Relaxed crystal structures

CaW2B6 (Immm), relaxed in r2SCAN:
{"group": "Immm", "cell": {"a": 3.09, "b": 7.106, "c": 8.516}, "sites": [["Ca", "2a", 0, 0, 0], ["W", "4j", 0.5, 0, 0.3467], ["B", "4h", 0, 0.1731, 0.5], ["B", "8l", 0, 0.2397, 0.3059]]}

CaSc2B6 (P6/mmm), relaxed in r2SCAN:
{"group": "P6/mmm", "cell": {"a": 3.174, "c": 11.066}, "sites": [["Ca", "1a", 0, 0, 0], ["Sc", "2e", 0, 0, 0.3394], ["B", "4h", "1/3", "2/3", 0.186], ["B", "2d", "1/3", "2/3", 0.5]]}

CaPt3B2 (P6/mmm), relaxed in r2SCAN:
{"group": "P6/mmm", "cell": {"a": 5.434, "c": 3.28}, "sites": [["Ca", "1a", 0, 0, 0], ["B", "2c", "1/3", "2/3", 0], ["Pt", "3g", 0.5, 0, 0.5]]}

CaNb2B6 (P6/mmm), relaxed in r2SCAN:
{"group": "P6/mmm", "cell": {"a": 3.105, "c": 10.799}, "sites": [["Ca", "1a", 0, 0, 0], ["Nb", "2e", 0, 0, 0.348], ["B", "4h", "1/3", "2/3", 0.1903], ["B", "2d", "1/3", "2/3", 0.5]]}

CaAlB4 (P6/mmm), relaxed in r2SCAN:
{"group": "P6/mmm", "cell": {"a": 3.096, "c": 7.247}, "sites": [["Ca", "1a", 0, 0, 0], ["Al", "1b", 0, 0, 0.5], ["B", "4h", "1/3", "2/3", 0.2847]]}

CaSiB5 (P4mm), relaxed in r2SCAN:
{"group": "P4mm", "cell": {"a": 4.23, "c": 4.697}, "sites": [["Ca", "1a", 0, 0, 0], ["Si", "1b", 0.5, 0.5, 0.6883], ["B", "1b", 0.5, 0.5, 0.0992], ["B", "4f", 0.1968, 0.5, 0.3517]]}

CaB5As (P4mm), relaxed in r2SCAN:
{"group": "P4mm", "cell": {"a": 4.196, "c": 5.251}, "sites": [["Ca", "1a", 0, 0, 0], ["As", "1b", 0.5, 0.5, 0.6653], ["B", "1b", 0.5, 0.5, 0.0931], ["B", "4f", 0.197, 0.5, 0.307]]}

CaYB8 (Pmmm), relaxed in r2SCAN:
{"group": "Pmmm", "cell": {"a": 5.454, "b": 4.784, "c": 4.083}, "sites": [["Ca", "1b", 0.5, 0, 0], ["Y", "1e", 0, 0.5, 0], ["B", "2q", 0, 0, 0.2073], ["B", "4z", 0.1695, 0.1909, 0.5], ["B", "2l", 0.3442, 0.5, 0.5]]}

CaBeB (P-6m2), relaxed in PBE:
{"group": "P-6m2", "cell": {"a": 3.498, "c": 4.196}, "sites": [["Ca", "1a", 0, 0, 0], ["Be", "1d", "1/3", "2/3", 0.5], ["B", "1f", "2/3", "1/3", 0.5]]}

CaRh2PtB2 (Cmmm), relaxed in r2SCAN:
{"group": "Cmmm", "cell": {"a": 5.51, "b": 9.408, "c": 3.086}, "sites": [["Ca", "2a", 0, 0, 0], ["Pt", "2c", 0.5, 0, 0.5], ["Rh", "4f", 0.25, 0.25, 0.5], ["B", "4i", 0, 0.3279, 0]]}

CaMoB4 (P6/mmm), relaxed in PBEsol:
{"group": "P6/mmm", "cell": {"a": 3.051, "c": 7.332}, "sites": [["Ca", "1a", 0, 0, 0], ["Mo", "1b", 0, 0, 0.5], ["B", "4h", "1/3", "2/3", 0.2777]]}

CaMoB4 (P6/mmm), relaxed in r2SCAN:
{"group": "P6/mmm", "cell": {"a": 3.062, "c": 7.409}, "sites": [["Ca", "1a", 0, 0, 0], ["Mo", "1b", 0, 0, 0.5], ["B", "4h", "1/3", "2/3", 0.2778]]}
